Crystal record: La2Ni3Ga (P-6m2)

This crystal was derived from La2Ni3Ge (P-6m2; itself a constructed crystal) by replacing Ge by Ga.

Method
r2SCAN: meta-GGA DFT (our DFT code), gave the structure
PBEsol: plane-wave DFT (our DFT code), relaxed for itself

Computing times, on virtual CPUs of a shared AMD EPYC server
Method | k-points | One run
r2SCAN (our DFT code) | 10×10×4 | 51 s on 1 CPU
PBEsol (our DFT code) | 10×10×4 | 32 s on 1 CPU
r2SCAN+SOC (our DFT code) | 10×10×4 | 2.1 min on 1 CPU
HSE06 (our DFT code) | 8×8×3 | 42 s on 4 CPUs
HISS (our DFT code) | 8×8×3 | 42 s on 4 CPUs
One run is the wall time to compute the 6-atom cell from scratch, at fixed geometry with those k-points, plus any analysis of its bands, orbitals and charges, which differs between methods.

The properties listed below are for a state with no moment on Ni. The plasma energy is the unscreened one, from the bands' slopes on the Fermi surface, which was sampled on a fine grid of its own, and not on the k-mesh. It is not the plasmon's energy, which is shifted by transitions between bands. Among metals that have been measured, Drude fits to optical data mostly come within 10% of such values for simple and noble metals. They are up to about 40% lower for transition metals and their compounds, and lower still for strongly correlated ones. The mean over directions is a root mean square. The resistivity is only the part that phonons cause in a perfect, ordered crystal, by the Boltzmann equation with harmonic phonons and no thermal expansion. In tests, half of 74 compounds measured 1.1 to 2 times r2SCAN's value, or 1.2 to 2.1 times PBEsol's, in part from their defects. A quarter measured more, carbides often several times as much, and a few about a third less than was computed. The mean over directions is the inverse of the mean conductivity, and is near a polycrystal's value.

Properties
Formation energy (eV/atom): r2SCAN gives −0.389, PBEsol gives −0.383
Volume per atom (Å³): r2SCAN gives 20.24, PBEsol gives 19.53
Resistivity from phonons at 300 K (mean over directions), in μΩ cm: r2SCAN gives 54.7, PBEsol gives 52.6
Drude plasma energy (mean over directions), in eV: r2SCAN gives 3.31, PBEsol gives 3.26

It has no band gap in r2SCAN. It has none in HSE06 or HISS either. r2SCAN-L in the program VASP has no result, as it failed a test of convergence.

Stability
At 0 K, r2SCAN finds no imaginary vibration in a supercell of 192 atoms.

Structure
data_La2Ni3Ga
_symmetry_space_group_name_H-M 'P-6m2'
_symmetry_Int_Tables_number 187
_cell_length_a 4.129
_cell_length_b 4.129
_cell_length_c 8.228
_cell_angle_alpha 90
_cell_angle_beta 90
_cell_angle_gamma 120
loop_
_atom_site_label
_atom_site_fract_x
_atom_site_fract_y
_atom_site_fract_z
Ni1 0.3333 0.6667 0
Ni2 0.3333 0.6667 0.5
Ni3 0.6667 0.3333 0
Ga1 0.6667 0.3333 0.5
La1 0 0 0.2368